Relaxed point defects in FeCo3B4 (Pm)

Each is one defect in a periodic cell, named by the atoms that it adds and removes. Nearby atoms may have rearranged, and its site needn't be the most stable one. Unless it was free, the lattice is the bulk crystal's, which may come from another functional.

Zn in place of one Fe atom (B48Co36Fe11Zn, net moment 9.5 μB), relaxed in r2SCAN:
96
Lattice="-7.7928 0 -5.1542 7.8948 0 -5.2442 -0.051 -9.0355 5.1992" pbc="T T T"
B 0.059 -1.541 -8.816
Co 1.052 -3.018 -7.827
Co -0.92 -4.517 -7.058
Co 2.994 -1.498 -7.091
Co -0.917 -1.523 -7.022
B 1.074 -4.513 -6.334
B -2.849 -1.508 -6.305
B 1.073 -1.512 -6.321
B 2.025 -3.01 -5.975
B -1.908 -3.017 -5.946
Fe 0.07 -6.005 -5.194
Fe -3.866 -3 -5.177
Fe 0.066 -3.025 -5.197
Fe 3.995 -2.997 -5.225
Co 1.952 -7.586 -4.475
Co 2.012 -4.51 -4.461
Co 1.999 -1.511 -4.455
Co 5.946 -1.458 -4.495
Co -1.898 -7.574 -4.449
Co -1.929 -4.51 -4.434
Co -1.918 -1.512 -4.436
Co -5.892 -1.446 -4.431
B -3.903 -4.514 -3.664
B 0.012 -4.518 -3.69
B 3.941 -4.518 -3.709
B -3.914 -1.502 -3.675
B 0.017 -1.507 -3.685
B 3.943 -1.502 -3.714
B 0.008 -7.491 -3.616
B 2.952 -6.021 -3.362
B 2.965 -3.015 -3.363
B 6.867 -3.018 -3.388
B -4.879 -6.018 -3.318
B -0.976 -6.015 -3.342
B -4.892 -3.012 -3.317
B -0.964 -3.01 -3.332
B -0.98 -9.034 -3.242
Co -2.928 -9.034 -2.586
Co 0.976 -9.034 -2.611
Co -2.925 -6.024 -2.602
Co 1.001 -6.014 -2.627
Co 4.912 -6.031 -2.647
Co -2.933 -3.003 -2.602
Co 0.992 -3.02 -2.626
Co 4.918 -3.009 -2.647
Co 2.944 -7.534 -1.892
Co -0.97 -4.516 -1.858
Co 2.959 -4.518 -1.873
Co 2.97 -1.521 -1.89
Co -4.874 -7.512 -1.845
Co -0.968 -7.51 -1.823
Co -4.884 -4.515 -1.828
Co -0.955 -1.488 -1.841
B 4.925 -7.517 -1.173
B 4.946 -4.522 -1.158
B 1.06 -1.552 -1.183
B -6.783 -7.48 -1.139
B -2.9 -7.524 -1.106
B 1.022 -7.521 -1.122
B -2.898 -4.511 -1.113
B 1.023 -4.52 -1.135
B -2.919 -1.516 -1.128
B 5.777 -9.034 -0.855
B -5.794 -9.034 -0.786
B 1.959 -9.034 -0.756
B 1.974 -6.023 -0.775
B 5.899 -6.028 -0.79
B 1.967 -3.025 -0.763
B -1.947 -9.034 -0.744
B -5.876 -6.008 -0.718
B -1.959 -6.016 -0.747
B -1.945 -3.005 -0.746
Fe -3.902 -9.034 0.016
Fe 0.014 -9.034 0.006
Fe 3.912 -9.034 -0.025
Fe -3.917 -6.032 0.022
Fe 0.015 -6.009 0.002
Fe 3.944 -6.036 -0.026
Fe 0.019 -3.027 0.005
Co 1.948 -7.522 0.745
Co 1.96 -4.522 0.739
Co -1.969 -7.521 0.764
Co -1.98 -4.522 0.766
B -3.964 -7.531 1.525
B -0.034 -7.526 1.515
B 3.892 -7.531 1.485
B -0.038 -4.515 1.509
B 2.911 -9.034 1.84
B -4.951 -9.034 1.884
B -1.009 -9.034 1.857
B -1.015 -6.023 1.867
Co -2.991 -9.034 2.561
Co 0.957 -9.035 2.595
Co 0.941 -6.012 2.574
Co -1.006 -7.544 3.357
Zn -0.099 -9.034 5.143

Zn in place of one Co atom (B48Co35Fe12Zn, net moment 11 μB), relaxed in r2SCAN:
96
Lattice="-7.7928 0 -5.1542 7.8948 0 -5.2442 -0.051 -9.0355 5.1992" pbc="T T T"
B 0.071 -1.491 -8.892
B -0.933 -0.008 -8.525
Co 1.044 -3.001 -7.831
Co -0.913 -4.513 -7.06
Co -0.923 -1.497 -7.057
Co 3.007 -1.518 -7.07
B 1.054 -4.51 -6.345
B -2.855 -1.508 -6.311
B 1.071 -1.509 -6.337
B 2.01 -3.018 -5.97
B -5.843 -0.033 -6.015
B 2.02 -0.004 -5.971
B 5.942 -0.001 -5.988
B -1.902 -3.009 -5.95
B -1.918 0 -5.941
Fe 0.059 -8.983 -5.204
Fe 0.059 -6.077 -5.204
Fe -3.861 -3.008 -5.177
Fe 0.064 -3.012 -5.205
Fe 3.983 -3.015 -5.222
Fe 0.063 -0.007 -5.209
Fe 3.983 -0.011 -5.225
Co 1.994 -4.554 -4.471
Co 1.998 -1.514 -4.467
Co 5.927 -1.504 -4.479
Co -1.958 -7.53 -4.44
Zn 1.949 -7.53 -4.405
Co -1.916 -4.52 -4.434
Co -5.85 -1.47 -4.426
Co -1.929 -1.509 -4.438
B -3.91 -4.515 -3.664
B 0.02 -4.533 -3.692
B 3.944 -4.503 -3.713
B -3.899 -1.521 -3.668
B 0.014 -1.518 -3.698
B 3.934 -1.508 -3.709
B -0.106 -7.53 -3.632
B 2.953 -3.015 -3.364
B 6.88 -3.003 -3.379
B 2.954 -0.006 -3.37
B -4.89 -6.018 -3.325
B -0.984 -6.015 -3.326
B 3.021 -5.977 -3.286
B -4.891 -3.008 -3.319
B -0.964 -3.021 -3.334
B -0.964 -0.009 -3.349
B -4.823 -0.047 -3.241
Co 0.988 -0.014 -2.664
Co -2.946 -9.03 -2.588
Co 1 -9.018 -2.621
Co -2.946 -6.029 -2.588
Co 1 -6.041 -2.621
Co 4.937 -6.006 -2.625
Co -2.928 -3.017 -2.598
Co 0.993 -3.023 -2.631
Co 4.915 -3.007 -2.643
Co -2.906 -0.018 -2.58
Co 2.975 -7.53 -1.885
Co -0.974 -4.526 -1.857
Co 2.956 -4.505 -1.871
Co -0.964 -1.51 -1.861
Co 2.955 -1.515 -1.877
Co -4.91 -7.53 -1.829
Co -0.988 -7.53 -1.814
Co -4.889 -4.508 -1.832
B -6.863 -7.53 -1.192
B 4.949 -7.53 -1.157
B -2.924 -7.53 -1.1
B 1.024 -7.53 -1.131
B -2.906 -4.516 -1.112
B 1.02 -4.515 -1.138
B 4.951 -4.509 -1.15
B -2.893 -1.514 -1.105
B 1.003 -1.514 -1.146
B -5.894 -5.991 -0.816
B 1.969 -6.02 -0.772
B 5.891 -6.023 -0.789
B -1.953 -3.015 -0.751
B 1.959 -3.006 -0.771
B -1.969 -6.024 -0.742
Fe -3.938 -9.006 0.032
Fe -3.938 -6.053 0.032
Fe 0.012 -6.016 -0.01
Fe 3.932 -6.013 -0.026
Fe 0.013 -3.011 -0.005
Co 1.947 -7.53 0.728
Co 1.947 -4.51 0.733
Co -1.971 -7.53 0.758
Co -1.98 -4.515 0.762
B -0.031 -7.53 1.495
B 3.876 -7.53 1.478
B -0.037 -4.506 1.501
B -3.866 -7.53 1.584
B -1.015 -6.014 1.85
Co 0.937 -6.01 2.535
Co -1.025 -7.53 3.315

Zn in place of one B atom (B47Co36Fe12Zn, net moment 13.7 μB), relaxed in r2SCAN:
96
Lattice="-7.7928 0 -5.1542 7.8948 0 -5.2442 -0.051 -9.0355 5.1992" pbc="T T T"
Fe 0.127 0 -10.367
B 0.041 -1.52 -8.893
B -0.975 0 -8.546
Zn 2.854 0 -8.508
Co 1.029 -3.002 -7.816
Co -2.888 0 -7.814
Co 0.834 0 -7.709
Co -0.915 -4.512 -7.057
Co 3.02 -1.64 -6.97
Co -0.949 -1.535 -7.049
B 1.061 -4.514 -6.349
B -2.855 -1.515 -6.324
B 1.06 -1.522 -6.315
B -1.899 -3.018 -5.953
B -1.894 0 -5.967
B 2.059 0 -6.019
B 5.963 0 -5.99
B 2.001 -3.034 -5.937
B -5.824 0 -5.877
Fe 0.035 -5.993 -5.219
Fe -3.847 -3.04 -5.192
Fe 0.064 -3.022 -5.194
Fe 3.994 -3.041 -5.199
Fe -3.825 0 -5.243
Fe 0.06 0 -5.217
Fe 3.991 0 -5.241
Co 1.943 -7.369 -4.553
Co 1.992 -4.546 -4.46
Co -5.901 -1.666 -4.508
Co 2 -1.495 -4.459
Co 5.911 -1.514 -4.49
Co -1.933 -7.522 -4.445
Co -1.916 -4.518 -4.433
Co -1.916 -1.513 -4.448
B -0.01 -7.515 -3.694
B -3.908 -4.522 -3.658
B 0.013 -4.521 -3.683
B 3.936 -4.514 -3.703
B -3.824 -1.59 -3.674
B 0.02 -1.507 -3.69
B 3.932 -1.51 -3.708
B 2.95 -3.016 -3.359
B 6.866 -3.016 -3.382
B 2.954 0 -3.362
B -4.894 -6.019 -3.314
B -0.978 -6.019 -3.337
B 2.969 -6.023 -3.347
B -4.875 -3.012 -3.303
B -0.958 -3.017 -3.337
B -0.946 0 -3.336
Co -2.94 -6.015 -2.598
Co 0.978 -6.033 -2.617
Co 4.942 -5.999 -2.65
Co -2.902 -3.036 -2.605
Co 0.995 -3.018 -2.637
Co 4.904 -3.02 -2.643
Co -2.83 0 -2.591
Co 0.999 0 -2.614
Co -0.967 -4.523 -1.858
Co 2.95 -4.538 -1.879
Co -0.946 -1.519 -1.855
Co 2.947 -1.503 -1.882
Co -4.897 -7.533 -1.837
Co -1 -7.5 -1.85
Co 2.969 -7.395 -1.77
Co -4.894 -4.498 -1.834
B 4.958 -7.525 -1.168
B 4.95 -4.517 -1.159
B 1.01 -1.506 -1.173
B -6.834 -7.529 -1.128
B -2.906 -7.521 -1.124
B 1.009 -7.514 -1.116
B -2.894 -4.519 -1.114
B 1.01 -4.522 -1.15
B -2.885 -1.51 -1.123
B -5.867 -5.999 -0.777
B -1.95 -6.018 -0.754
B 5.885 -6.017 -0.801
B -1.958 -3.019 -0.756
B 1.977 -3.037 -0.822
B 1.95 -6.001 -0.738
Fe -3.898 -5.995 0.007
Fe 0.013 -6.013 0.005
Fe 3.943 -5.994 0.001
Fe -0.016 -3.042 -0.02
Co 1.949 -7.54 0.74
Co 1.941 -4.49 0.739
Co -1.967 -7.522 0.752
Co -1.967 -4.517 0.766
B -0.031 -7.529 1.509
B 3.881 -7.526 1.491
B -3.875 -7.445 1.526
B -0.038 -4.514 1.516
B -1.009 -6.018 1.863
Co 0.944 -6.017 2.562
Co -0.997 -7.516 3.344
